Relaxed structures from a DFT study of the aqueous equilibrium [Mg(H2O)6]²⁺ + C6H5O7³⁻ ⇌ [Mg(C6H5O7)(H2O)3]⁻ + 3 H2O; ligand, in any protonation state: citrate

They can include metastable forms and fragments. Learned potentials proposed many of the starting structures.

A dissolved species (6 C, 11 H, 1 Mg and 10 O atoms, charge -1, singlet), relaxed in B3LYP-D4 in a continuum of water:
28
pbc="F F F"
Mg 1.265 -0.712 -0.404
O -0.131 0.048 0.946
C -1.279 0.453 0.175
C -2.078 1.487 0.986
C -1.248 2.685 1.467
O -1.802 3.803 1.566
O -0.031 2.453 1.778
C -2.139 -0.787 -0.102
C -1.479 -1.976 -0.811
O -0.21 -2.006 -0.94
O -2.235 -2.889 -1.211
C -0.79 1.066 -1.178
O 0.402 0.779 -1.523
O -1.583 1.76 -1.841
H -2.941 1.836 0.408
H -2.467 0.985 1.889
H -3.027 -0.492 -0.68
H -2.509 -1.168 0.865
O 2.528 -1.233 -1.974
O 2.706 0.571 0.45
O 2.058 -2.203 0.822
H 2.382 1.44 0.739
H 2.691 -0.591 -2.683
H 1.873 -3.13 0.606
H 0.155 0.904 1.401
H 3.383 -1.658 -1.803
H 2.987 -2.175 1.099
H 3.52 0.752 -0.046

A dissolved species (6 C, 13 H, 1 Mg and 11 O atoms, charge -1, singlet), relaxed in B3LYP-D4 in a continuum of water:
31
pbc="F F F"
Mg -1.33 -0.358 0.717
O 0.765 0.047 0.401
C 1.126 0.334 -0.967
C 2.225 -0.652 -1.438
C 1.915 -2.12 -1.141
O 1.644 -2.385 0.086
O 1.95 -2.968 -2.055
C 1.683 1.766 -1.038
C 0.774 2.826 -0.414
O 1.239 3.549 0.5
O -0.415 2.913 -0.862
C -0.135 0.16 -1.869
O -1.203 -0.233 -1.297
O -0.019 0.379 -3.088
H 2.405 -0.5 -2.508
H 3.152 -0.405 -0.895
H 2.659 1.782 -0.534
H 1.843 2.024 -2.096
O -3.328 -0.895 0.927
O -0.972 -2.432 0.679
O -1.991 1.613 0.789
O -0.913 -0.321 2.774
H 1.186 -0.833 0.61
H -3.619 -1.78 1.196
H -3.987 -0.274 1.275
H -0.025 -2.626 0.464
H -1.175 -2.945 1.476
H -1.459 2.202 0.182
H -2.02 2.064 1.646
H -0.31 0.373 3.089
H -1.663 -0.307 3.391

A dissolved species (6 C, 9 H, 1 Mg and 9 O atoms, charge -1, singlet), relaxed in B3LYP-D4 in a continuum of water:
25
pbc="F F F"
Mg 0.655 -0.088 1.601
O -0.739 -0.567 0.152
C -0.311 0.155 -1.02
C -0.943 -0.494 -2.263
C -0.699 -2.004 -2.374
O -0.665 -2.661 -1.279
O -0.586 -2.516 -3.51
C -0.778 1.614 -0.893
C -0.389 2.409 0.36
O 0.116 1.801 1.369
O -0.618 3.635 0.348
C 1.25 0.093 -1.098
O 1.85 -0.228 -0.015
O 1.811 0.376 -2.168
H -0.593 0.012 -3.17
H -2.035 -0.35 -2.203
H -0.438 2.179 -1.773
H -1.88 1.619 -0.927
O -0.324 -1.227 2.948
O 2.228 0.045 2.891
H -0.762 -1.53 -0.162
H -0.055 -1.423 3.859
H -1.223 -1.573 2.835
H 2.114 0.163 3.847
H 3.013 0.561 2.647

A dissolved species (6 C, 15 H, 1 Mg and 12 O atoms, charge -1, singlet), relaxed in B3LYP-D4 in a continuum of water:
34
pbc="F F F"
Mg -0.375 1.609 0.506
O 0.088 -0.422 0.37
C 0.695 -1.436 -0.445
C 1.171 -2.578 0.487
C 0.107 -3.094 1.467
O 0.118 -4.307 1.778
O -0.708 -2.235 1.943
C -0.344 -1.979 -1.452
C -1.091 -0.852 -2.155
O -2.32 -0.697 -1.897
O -0.431 -0.087 -2.919
C 1.974 -0.889 -1.142
O 2.522 0.153 -0.673
O 2.439 -1.569 -2.084
H 2.006 -2.206 1.105
H 1.552 -3.411 -0.116
H 0.177 -2.601 -2.193
H -1.067 -2.609 -0.918
O -0.871 1.272 2.522
O 0.008 2.121 -1.482
O -2.364 1.197 0.031
O 1.609 1.855 1.04
O -0.862 3.623 0.841
H -0.371 -0.95 1.102
H -1.665 0.743 2.701
H -0.182 0.902 3.096
H -0.142 1.369 -2.117
H 0.912 2.426 -1.656
H -2.92 1.949 -0.224
H -2.473 0.521 -0.687
H 2.034 1.175 0.422
H 2.045 2.7 0.861
H -0.676 4.023 1.705
H -0.596 4.284 0.183

A dissolved species (6 C, 15 H, 1 Mg and 12 O atoms, charge -1, singlet), relaxed in B3LYP-D4 in a continuum of water:
34
pbc="F F F"
Mg 0.711 -1.547 0.404
O -0.177 0.042 -0.601
C -1.006 1.201 -0.467
C -0.185 2.389 0.109
C 0.215 2.243 1.578
O 1.287 1.604 1.855
O -0.534 2.738 2.452
C -1.526 1.567 -1.878
C -0.434 1.7 -2.948
O -0.579 2.555 -3.852
O 0.551 0.892 -2.873
C -2.232 0.894 0.438
O -3.093 1.792 0.539
O -2.292 -0.235 1.022
H 0.719 2.494 -0.508
H -0.788 3.3 0.004
H -2.114 2.491 -1.834
H -2.199 0.761 -2.22
O -1.141 -2.483 0.149
O 1.576 -3.197 1.34
O 2.399 -0.334 0.494
O 1.343 -2.287 -1.438
O 0.058 -0.882 2.29
H 0.994 -3.125 -1.78
H -1.383 -3.213 0.739
H -0.863 -0.593 2.091
H 3.162 -0.632 1.011
H 1.737 -3.166 2.296
H 0.535 -0.046 2.48
H 2.075 0.511 0.935
H 2.282 -2.272 -1.682
H 2.353 -3.63 0.954
H 0.289 0.19 -1.488
H -1.738 -1.724 0.389

A dissolved species (6 C, 15 H, 1 Mg and 12 O atoms, charge -1, singlet), relaxed in B3LYP-D4 in a continuum of water:
34
pbc="F F F"
Mg -0.892 1.777 0.071
O 1.991 -0.899 -0.048
C 1.146 -2.018 -0.345
C 0.472 -1.776 -1.722
C -0.016 -0.337 -1.849
O -0.902 0.059 -1.025
O 0.496 0.412 -2.721
C 0.095 -2.202 0.77
C 0.67 -1.979 2.168
O 1.516 -2.796 2.609
O 0.257 -0.965 2.821
C 2.074 -3.266 -0.467
O 1.539 -4.374 -0.707
O 3.309 -3.039 -0.339
H -0.381 -2.462 -1.832
H 1.189 -1.978 -2.528
H -0.731 -1.507 0.599
H -0.299 -3.227 0.702
O 1.128 1.55 0.578
O -1.371 0.837 1.855
O -2.94 2.035 -0.34
O -0.248 2.783 -1.689
O -0.905 3.631 1.055
H 2.898 -1.278 -0.039
H 1.363 1.763 1.493
H 1.5 0.645 0.407
H -0.755 0.109 2.2
H -2.272 0.497 1.959
H -3.319 2.928 -0.367
H -3.306 1.573 -1.111
H 0.04 2.013 -2.257
H -0.927 3.248 -2.201
H -1.545 3.794 1.765
H -0.873 4.451 0.537

A dissolved species (6 C, 11 H, 1 Mg and 10 O atoms, charge -1, singlet), relaxed in B3LYP-D4 in a continuum of water:
28
pbc="F F F"
Mg 0.944 0.267 1.044
O -1.921 -0.945 -2.739
C -1.299 -0.525 -1.527
C -1.192 -1.77 -0.583
C 0.21 -2.298 -0.274
O 0.858 -1.733 0.675
O 0.659 -3.26 -0.935
C -2.189 0.585 -0.904
C -1.588 1.304 0.3
O -1.091 0.588 1.235
O -1.572 2.558 0.318
C 0.077 0.105 -1.912
O 0.802 0.571 -0.983
O 0.358 0.147 -3.128
H -1.761 -2.569 -1.073
H -1.675 -1.538 0.372
H -2.419 1.324 -1.683
H -3.135 0.114 -0.59
O 1.031 2.365 1.421
O 3.048 0.332 0.824
O 1.183 -0.108 3.085
H -1.311 -0.647 -3.446
H 1.71 2.89 0.972
H 0.166 2.732 1.127
H 3.385 0.109 -0.058
H 3.579 -0.197 1.441
H 1.598 0.558 3.655
H 1.545 -0.962 3.371

A dissolved species (6 C, 9 H, 1 Mg and 9 O atoms, charge -1, singlet), relaxed in B3LYP-D4 in a continuum of water:
25
pbc="F F F"
Mg 0.059 0.807 1.632
O 0.887 0.032 -0.053
C -0.146 0.03 -1.054
C -1.12 -1.143 -0.811
C -1.765 -1.295 0.575
O -1.331 -0.605 1.564
O -2.688 -2.127 0.68
C 0.512 -0.091 -2.438
C 1.519 -1.247 -2.56
O 1.668 -1.787 -3.68
O 2.18 -1.563 -1.515
C -0.903 1.379 -0.913
O -0.744 1.989 0.2
O -1.626 1.766 -1.845
H -1.928 -1.102 -1.555
H -0.58 -2.087 -0.995
H -0.256 -0.191 -3.215
H 1.074 0.835 -2.648
O 1.731 0.394 2.689
O -0.569 2.025 3.141
H -0.428 1.802 4.076
H 2.433 -0.205 2.391
H -1.445 2.44 3.095
H 1.906 0.593 3.621
H 1.561 -0.648 -0.381

A dissolved species (6 C, 15 H, 1 Mg and 12 O atoms, charge -1, singlet), relaxed in B3LYP-D4 in a continuum of water:
34
pbc="F F F"
Mg 0.483 -1.419 1.236
O -1.677 3.163 -1.881
C -1.118 1.935 -1.412
C -2.279 1.102 -0.78
C -1.884 -0.27 -0.246
O -1.17 -0.304 0.809
O -2.264 -1.306 -0.853
C -0.044 2.248 -0.349
C 1.414 2.325 -0.794
O 1.7 2.87 -1.888
O 2.281 1.85 0.013
C -0.595 1.159 -2.657
O -0.94 1.613 -3.776
O 0.079 0.108 -2.478
H -2.677 1.698 0.056
H -3.067 0.988 -1.537
H -0.3 3.233 0.074
H -0.122 1.532 0.47
O 2.097 -2.703 1.69
O -0.235 -1.822 3.171
O 1.414 -1.073 -0.595
O 1.495 0.256 1.985
O -0.631 -3.021 0.417
H -1.739 3.044 -2.852
H 1.931 -3.481 2.245
H 2.638 -3.024 0.951
H -0.758 -2.629 3.3
H 0.378 -1.789 3.922
H 2.188 -0.495 -0.499
H 0.849 -0.596 -1.276
H 2.256 0.115 2.567
H 1.802 0.905 1.275
H -0.186 -3.654 -0.166
H -1.318 -2.557 -0.139

A dissolved species (6 C, 13 H, 1 Mg and 11 O atoms, charge -1, singlet), relaxed in B3LYP-D4 in a continuum of water:
31
pbc="F F F"
Mg -1.32 -0.324 0.738
O 0.781 0.094 0.395
C 1.131 0.35 -0.982
C 2.212 -0.659 -1.446
C 1.886 -2.116 -1.115
O 1.653 -2.356 0.124
O 1.871 -2.979 -2.016
C 1.706 1.771 -1.089
C 0.824 2.869 -0.491
O 1.343 3.671 0.323
O -0.393 2.913 -0.865
C -0.141 0.172 -1.866
O -1.201 -0.22 -1.278
O -0.042 0.385 -3.088
H 2.38 -0.531 -2.522
H 3.149 -0.412 -0.921
H 2.686 1.787 -0.593
H 1.866 2.003 -2.153
O -3.34 -0.855 0.814
O -0.939 -2.385 0.77
O -1.923 1.653 0.851
O -0.958 -0.291 2.795
H 1.206 -0.776 0.624
H -3.613 -1.746 1.082
H -3.995 -0.249 1.195
H 0.007 -2.587 0.55
H -1.148 -2.896 1.567
H -1.396 2.227 0.223
H -1.938 2.119 1.699
H -1.249 0.453 3.345
H -1.102 -1.088 3.33

A dissolved species (6 C, 13 H, 1 Mg and 11 O atoms, charge -1, singlet), relaxed in B3LYP-D4 in a continuum of water:
31
pbc="F F F"
Mg -1.335 -0.362 0.72
O 0.761 0.046 0.404
C 1.121 0.333 -0.966
C 2.218 -0.654 -1.437
C 1.907 -2.121 -1.14
O 1.64 -2.385 0.088
O 1.935 -2.97 -2.054
C 1.68 1.763 -1.039
C 0.775 2.831 -0.42
O 1.251 3.573 0.472
O -0.42 2.906 -0.854
C -0.142 0.158 -1.866
O -1.208 -0.238 -1.293
O -0.028 0.38 -3.085
H 2.397 -0.503 -2.508
H 3.146 -0.407 -0.896
H 2.655 1.779 -0.534
H 1.843 2.018 -2.097
O -3.333 -0.899 0.932
O -0.972 -2.435 0.681
O -1.998 1.608 0.791
O -0.941 -0.332 2.782
H 1.183 -0.832 0.612
H -3.623 -1.778 1.219
H -4 -0.273 1.255
H -0.024 -2.626 0.467
H -1.172 -2.944 1.481
H -1.461 2.196 0.185
H -2.029 2.061 1.647
H -0.166 0.175 3.073
H -1.659 -0.069 3.38

A dissolved species with 12 outer waters (6 C, 35 H, 1 Mg and 22 O atoms, charge -1, singlet), relaxed in B3LYP-D4 in a continuum of water:
64
pbc="F F F"
Mg 0.604 -1.022 -0.099
O -0.727 -0.475 1.456
C -1.925 0.059 0.861
C -2.654 0.926 1.901
C -1.811 2.115 2.356
O -2.359 3.242 2.5
O -0.578 1.893 2.563
C -2.821 -1.108 0.43
C -2.239 -2.149 -0.526
O -0.992 -2.146 -0.785
O -3.032 -2.994 -1.004
C -1.515 0.904 -0.383
O -0.368 0.656 -0.86
O -2.312 1.749 -0.845
H -3.618 1.263 1.507
H -2.854 0.295 2.783
H -3.739 -0.708 -0.023
H -3.134 -1.654 1.336
O 1.631 -1.188 -1.883
O 2.124 0.063 0.834
O 1.321 -2.724 0.837
H 2.025 1.043 0.99
H 1.731 -0.326 -2.346
H 1.733 -3.452 0.315
H -0.37 0.28 1.999
H 2.499 -1.651 -1.929
H 1.882 -2.56 1.626
H 3.033 -0.082 0.462
O 1.225 1.368 -2.934
H 0.477 1.206 -2.312
H 1.645 2.157 -2.533
O 1.766 2.671 1.31
H 1.688 3.072 0.414
H 0.858 2.593 1.674
O 2.265 -4.593 -0.911
H 2.423 -5.523 -0.69
H 1.433 -4.564 -1.458
O 3.945 -2.653 -1.76
H 4.425 -2.881 -2.57
H 3.457 -3.469 -1.483
O -0.943 4.198 -1.252
H -1.424 3.344 -1.194
H -0.974 4.569 -0.338
O -0.885 5.217 1.332
H -1.375 4.533 1.854
H 0.036 5.134 1.62
O 4.585 -0.503 -0.152
H 5.183 -0.766 0.564
H 4.449 -1.318 -0.687
O -4.115 3.613 0.327
H -3.643 3.606 1.187
H -3.619 2.931 -0.17
O -0.006 -4.188 -2.291
H -0.653 -4.908 -2.279
H -0.424 -3.457 -1.763
O 2.569 -1.579 3.026
H 2.468 -0.835 2.388
H 3.525 -1.662 3.164
O -5.706 -2.904 -0.466
H -4.734 -2.938 -0.658
H -6.071 -3.686 -0.903
O 1.697 3.634 -1.301
H 2.186 4.453 -1.47
H 0.733 3.882 -1.355

A dissolved species (6 C, 5 H and 7 O atoms, charge -3, singlet), relaxed in B3LYP-D4 in a continuum of water:
18
pbc="F F F"
O -0.309 -1.213 -1.055
C -0.18 -0.385 0.1
C -0.209 1.093 -0.336
C -1.518 1.511 -1.017
O -2.132 0.629 -1.698
O -1.898 2.705 -0.897
C 1.136 -0.765 0.815
C 2.394 -0.581 -0.045
O 2.965 0.547 -0.021
O 2.79 -1.568 -0.73
C -1.337 -0.666 1.121
O -2.008 -1.722 0.985
O -1.498 0.184 2.04
H 0.595 1.255 -1.073
H -0.006 1.756 0.513
H 1.224 -0.146 1.719
H 1.06 -1.82 1.119
H -1.069 -0.816 -1.542

A dissolved species (6 C, 5 H and 7 O atoms, charge -3, singlet), relaxed in B3LYP-D4 in a continuum of water:
18
pbc="F F F"
O 0.223 1.444 -0.77
C 0.339 0.179 -0.115
C -0.87 -0.683 -0.484
C -1.045 -1.044 -1.966
O -0.058 -0.966 -2.747
O -2.199 -1.439 -2.309
C 0.435 0.391 1.423
C -0.791 1.077 2.04
O -0.828 2.341 2.034
O -1.7 0.339 2.521
C 1.692 -0.467 -0.543
O 1.914 -1.657 -0.208
O 2.494 0.295 -1.153
H -1.788 -0.176 -0.151
H -0.828 -1.631 0.075
H 0.574 -0.59 1.898
H 1.326 1.005 1.621
H 1.109 1.582 -1.165

A dissolved species with 12 outer waters (6 C, 29 H and 19 O atoms, charge -3, singlet), relaxed in B3LYP-D4 in a continuum of water:
54
pbc="F F F"
O 0.404 -1.032 -0.707
C 0.129 -0.143 0.378
C 0.249 1.308 -0.113
C -0.746 1.664 -1.214
O -1.227 0.723 -1.912
O -1.013 2.888 -1.391
C 1.094 -0.47 1.54
C 2.572 -0.255 1.221
O 3.043 0.914 1.351
O 3.264 -1.239 0.837
C -1.304 -0.409 0.942
O -1.809 -1.551 0.745
O -1.843 0.519 1.595
H 1.255 1.459 -0.535
H 0.142 2.015 0.717
H 0.823 0.17 2.39
H 0.937 -1.519 1.825
H -0.211 -0.741 -1.416
O 2.88 -0.886 -2.016
H 1.977 -0.894 -1.626
H 3.431 -1 -1.222
O -3.506 -0.231 3.673
H -3.561 -1.192 3.484
H -2.946 0.094 2.928
O 2.308 -3.697 0.369
H 2.624 -2.769 0.552
H 2.455 -3.821 -0.58
O -3.401 -2.831 2.584
H -2.738 -3.461 2.944
H -2.899 -2.346 1.884
O 0.112 4.878 0.084
H -0.288 4.136 -0.438
H -0.204 5.681 -0.354
O -1.257 -4.526 3.307
H -1.479 -5.469 3.324
H -0.876 -4.368 2.402
O 1.859 2.935 2.725
H 2.252 2.177 2.22
H 2.348 2.949 3.56
O 5.586 1.322 0.496
H 5.921 0.462 0.201
H 4.663 1.132 0.809
O -2.849 1.271 -4.019
H -2.269 1.033 -3.249
H -2.889 2.25 -3.952
O -0.414 -3.921 0.806
H -0.821 -3.029 0.693
H 0.553 -3.799 0.65
O -2.587 3.971 -3.303
H -1.991 3.577 -2.611
H -1.997 4.475 -3.883
O -1.533 0.591 -6.319
H -2.023 0.835 -5.492
H -2.199 0.171 -6.883

A dissolved species (6 C, 15 H, 1 Mg and 12 O atoms, charge -1, singlet), relaxed in B3LYP-D4 in a continuum of water:
34
pbc="F F F"
Mg -0.557 -0.757 1.724
O 1.078 1.207 -3.711
C 0.591 1.048 -2.378
C -0.646 0.11 -2.454
C -1.305 -0.225 -1.127
O -0.624 -0.91 -0.3
O -2.481 0.169 -0.9
C 1.723 0.548 -1.463
C 2.221 -0.887 -1.663
O 2.603 -1.51 -0.617
O 2.286 -1.371 -2.819
C 0.122 2.453 -1.885
O 0.134 3.371 -2.743
O -0.256 2.581 -0.689
H -1.381 0.573 -3.125
H -0.309 -0.833 -2.909
H 1.435 0.673 -0.416
H 2.593 1.207 -1.633
O -0.879 -2.818 2.013
O -0.565 -0.497 3.815
O 1.474 -1.168 1.7
O -0.241 1.304 1.617
O -2.66 -0.531 1.658
H -0.224 1.736 0.715
H -2.788 -0.225 0.713
H -0.401 -1.271 4.377
H 1.929 -1.245 0.798
H -0.182 -3.37 2.399
H 0.857 2.137 -3.929
H -1.712 -3.139 2.392
H -3.072 0.14 2.223
H -0.774 1.884 2.179
H -0.036 0.219 4.201
H 2.046 -0.603 2.239

A dissolved species (6 C, 11 H, 1 Mg and 10 O atoms, charge -1, singlet), relaxed in B3LYP-D4 in a continuum of water:
28
pbc="F F F"
Mg 0.901 1.094 -0.547
O 0.23 -0.322 0.84
C -0.992 -0.874 0.312
C -1.246 -2.237 0.974
C -0.074 -3.221 0.86
O 1.101 -2.722 0.888
O -0.32 -4.447 0.783
C -2.141 0.092 0.634
C -2.026 1.542 0.149
O -3.055 2.249 0.224
O -0.903 1.978 -0.272
C -0.847 -1.023 -1.237
O 0.076 -0.332 -1.78
O -1.639 -1.767 -1.844
H -1.416 -2.066 2.051
H -2.157 -2.691 0.567
H -2.247 0.139 1.731
H -3.083 -0.324 0.248
O 1.329 2.389 -2.127
O 1.776 2.296 0.927
O 2.798 0.234 -0.773
H 0.828 -1.128 0.93
H 2.245 2.664 -2.291
H 0.794 3.193 -2.217
H 1.211 2.973 1.332
H 2.624 2.736 0.754
H 3.417 0.257 -0.026
H 2.815 -0.682 -1.093

A dissolved species (6 C, 13 H, 1 Mg and 11 O atoms, charge -1, singlet), relaxed in B3LYP-D4 in a continuum of water:
31
pbc="F F F"
Mg 1.68 0.157 -0.742
O -1.562 1.401 0.122
C -2.056 0.219 0.756
C -2.241 -0.919 -0.265
C -1.044 -1.455 -1.062
O -0.057 -0.689 -1.3
O -1.137 -2.622 -1.505
C -1.177 -0.168 1.975
C 0.23 -0.606 1.607
O 1.048 0.295 1.224
O 0.522 -1.83 1.646
C -3.476 0.586 1.317
O -4.131 -0.3 1.91
O -3.839 1.779 1.115
H -2.96 -0.57 -1.027
H -2.715 -1.772 0.239
H -1.116 0.71 2.636
H -1.679 -0.982 2.513
O 2.438 -1.77 -0.25
O 3.497 1.072 -0.238
O 2.458 0.074 -2.69
O 0.734 1.987 -1.146
H -2.279 2.058 0.278
H 1.862 -1.992 0.532
H 3.35 -1.804 0.079
H 3.603 1.364 0.682
H 3.842 1.797 -0.782
H 1.887 -0.355 -3.347
H 3.337 -0.315 -2.822
H 1.121 2.789 -0.766
H -0.139 1.862 -0.689

A dissolved species (6 C, 15 H, 1 Mg and 12 O atoms, charge -1, singlet), relaxed in B3LYP-D4 in a continuum of water:
34
pbc="F F F"
Mg -0.503 -0.778 1.723
O 1.076 1.23 -3.713
C 0.6 1.059 -2.378
C -0.629 0.11 -2.45
C -1.277 -0.236 -1.12
O -0.586 -0.92 -0.301
O -2.454 0.148 -0.884
C 1.743 0.564 -1.473
C 2.251 -0.866 -1.684
O 2.649 -1.49 -0.645
O 2.31 -1.345 -2.842
C 0.121 2.457 -1.873
O 0.116 3.379 -2.728
O -0.248 2.575 -0.673
H -1.373 0.57 -3.114
H -0.287 -0.828 -2.912
H 1.461 0.68 -0.423
H 2.606 1.231 -1.646
O -0.811 -2.844 2
O -0.443 -0.553 3.816
O 1.528 -1.182 1.682
O -0.189 1.284 1.624
O -2.609 -0.555 1.674
H -0.19 1.722 0.724
H -2.745 -0.248 0.73
H -0.616 0.314 4.214
H 1.98 -1.244 0.778
H -0.127 -3.38 2.431
H 0.843 2.158 -3.925
H -1.657 -3.171 2.342
H -3.02 0.115 2.242
H -0.706 1.864 2.202
H -0.913 -1.193 4.373
H 2.1 -0.626 2.23

A dissolved species (6 C, 15 H, 1 Mg and 12 O atoms, charge -1, singlet), relaxed in B3LYP-D4 in a continuum of water:
34
pbc="F F F"
Mg -1.208 1.28 -0.212
O 2.32 -2.812 -1.056
C 1.467 -1.952 -0.304
C 0.704 -2.824 0.74
C -0.433 -2.1 1.461
O -0.153 -1.32 2.415
O -1.613 -2.304 1.04
C 2.334 -0.894 0.413
C 2.602 0.377 -0.389
O 2.299 1.491 0.165
O 3.089 0.281 -1.539
C 0.433 -1.33 -1.285
O -0.21 -0.32 -0.89
O 0.29 -1.895 -2.391
H 1.446 -3.174 1.474
H 0.296 -3.693 0.206
H 3.299 -1.377 0.632
H 1.881 -0.631 1.372
O -2.39 1.475 -1.946
O -0.061 1.301 1.555
O -2.247 2.956 0.563
O -2.685 0.065 0.6
O 0.212 2.533 -1.134
H -0.107 0.405 1.967
H 0.104 3.489 -1.018
H -2.185 2.174 -2.587
H -2.601 3.615 -0.054
H -3.161 0.402 1.373
H 1.834 -2.988 -1.886
H -3.358 1.464 -1.872
H -1.814 3.466 1.266
H -2.368 -0.854 0.846
H 1.108 2.31 -0.765
H 0.875 1.384 1.24

A dissolved species (6 C, 13 H, 1 Mg and 11 O atoms, charge -1, singlet), relaxed in B3LYP-D4 in a continuum of water:
31
pbc="F F F"
Mg -0.157 1.096 1.144
O 0.276 0.33 -0.739
C 0.629 -1.032 -1.027
C -0.037 -2.01 -0.026
C 0.379 -1.845 1.436
O 0.198 -0.7 1.975
O 0.852 -2.826 2.049
C 0.134 -1.347 -2.455
C -1.357 -1.043 -2.673
O -2.038 -1.816 -3.378
O -1.812 0.029 -2.136
C 2.174 -1.189 -0.935
O 2.842 -0.256 -0.4
O 2.657 -2.257 -1.376
H -1.127 -1.862 -0.077
H 0.18 -3.036 -0.346
H 0.336 -2.395 -2.702
H 0.694 -0.719 -3.169
O -0.669 1.86 3.006
O -2.188 0.633 0.677
O 1.871 1.602 1.187
O -0.509 2.975 0.277
H -0.52 2.796 3.214
H -2.324 0.367 -0.256
H 0.144 3.683 0.39
H 2.34 1.526 2.031
H -0.425 1.368 3.806
H 2.282 0.914 0.577
H -2.887 1.275 0.874
H -1.378 3.402 0.341
H -0.557 0.478 -1.288

A dissolved species with 12 outer waters (6 C, 35 H, 1 Mg and 22 O atoms, charge -1, singlet), relaxed in B3LYP-D4 in a continuum of water:
64
pbc="F F F"
Mg 0.628 1.364 -0.169
O -0.377 0.01 1.119
C -1.576 -0.441 0.46
C -1.976 -1.818 1.028
C -0.845 -2.843 0.969
O 0.305 -2.444 1.342
O -1.083 -4.01 0.566
C -2.682 0.589 0.718
C -2.349 2.048 0.414
O -3.252 2.892 0.624
O -1.191 2.36 -0.017
C -1.304 -0.533 -1.071
O -0.254 0.04 -1.491
O -2.125 -1.132 -1.798
H -2.233 -1.679 2.091
H -2.864 -2.196 0.512
H -2.969 0.541 1.78
H -3.579 0.32 0.141
O 1.206 2.66 -1.701
O 1.441 2.496 1.35
O 2.376 0.311 -0.325
H 0.135 -0.83 1.329
H 2.147 2.874 -1.79
H 0.722 3.524 -1.666
H 0.87 3.11 1.884
H 2.272 2.967 1.187
H 3.152 0.438 0.272
H 2.326 -0.668 -0.472
O -0.194 3.982 2.867
H 0.205 4.592 3.505
H -0.926 4.485 2.42
O 2.292 -2.402 -0.521
H 1.922 -2.722 -1.386
H 1.581 -2.538 0.148
O 1.241 -3.189 -2.899
H 1.138 -2.31 -3.333
H 0.318 -3.468 -2.69
O -0.816 1.32 3.633
H -0.642 2.261 3.426
H -0.668 0.858 2.783
O 4.772 -2.349 0.629
H 5.454 -2.566 -0.025
H 3.912 -2.455 0.151
O -1.403 -3.816 -2.242
H -1.35 -4.036 -1.289
H -1.718 -2.889 -2.229
O 4.582 0.313 1.289
H 5.333 0.805 0.923
H 4.764 -0.636 1.07
O -0.569 4.663 -1.301
H -0.945 3.944 -0.734
H -0.32 5.367 -0.682
O 0.845 -0.61 -3.884
H 0.416 -0.311 -3.043
H 1.673 -0.109 -3.933
O -4.769 -1.82 -1.405
H -4.895 -2.555 -2.024
H -3.816 -1.585 -1.49
O -2.222 5.212 1.564
H -2.647 4.41 1.158
H -2.883 5.565 2.178
O 1.173 -5.521 0.019
H 1.858 -4.866 -0.186
H 0.382 -4.974 0.248

A dissolved species with 12 outer waters (6 C, 39 H, 1 Mg and 24 O atoms, charge -1, singlet), relaxed in B3LYP-D4 in a continuum of water:
70
pbc="F F F"
Mg -0.566 -0.365 1.934
O 1.06 1.762 -3.55
C 0.553 1.562 -2.235
C -0.508 0.423 -2.307
C -1.191 0.094 -0.991
O -0.497 -0.537 -0.121
O -2.385 0.437 -0.809
C 1.712 1.289 -1.263
C 2.433 -0.048 -1.379
O 2.899 -0.529 -0.286
O 2.584 -0.591 -2.495
C -0.182 2.859 -1.795
O -0.433 3.701 -2.694
O -0.511 2.966 -0.583
H -1.262 0.718 -3.047
H 0.005 -0.479 -2.668
H 1.367 1.398 -0.232
H 2.473 2.071 -1.425
O -0.609 -2.401 2.371
O -0.839 0.019 4
O 1.514 -0.489 2.027
O -0.423 1.709 1.769
O -2.692 -0.328 1.717
H -0.375 2.095 0.858
H -2.786 0.03 0.789
H -1.692 0.496 4.142
H 2.002 -0.464 1.161
H 0.081 -2.997 1.997
H 0.605 2.564 -3.875
H -1.479 -2.83 2.203
H -3.112 0.3 2.345
H -1.006 2.328 2.258
H -0.878 -0.764 4.569
H 1.892 -1.238 2.512
O -2.198 3.64 2.791
H -1.861 4.388 3.306
H -2.455 4.001 1.902
O -1.975 5.892 -1.977
H -1.36 6.62 -1.803
H -1.397 5.126 -2.221
O -2.766 4.207 0.208
H -2.726 5.016 -0.339
H -1.965 3.716 -0.109
O 3.498 -3.131 -2.685
H 3.234 -2.175 -2.628
H 3.642 -3.364 -1.746
O 3.554 -3.077 0.157
H 3.367 -2.112 -0.027
H 4.361 -3.092 0.692
O 1.267 -4.04 1.225
H 1.392 -4.955 1.515
H 2.151 -3.725 0.899
O 0.873 -3.844 -3.259
H 1.826 -3.658 -3.08
H 0.417 -3.614 -2.412
O -3.233 -3.02 1.8
H -3.795 -3.266 2.55
H -3.242 -2.034 1.781
O -0.374 -3.247 -0.888
H 0.175 -3.648 -0.179
H -0.388 -2.294 -0.658
O 4.46 1.191 1.266
H 3.897 0.609 0.708
H 3.919 1.357 2.052
O -3.225 1.364 3.822
H -3.963 1.464 4.441
H -2.974 2.274 3.527
O -0.008 -2.049 -5.133
H 0.315 -2.708 -4.467
H -0.194 -2.573 -5.926
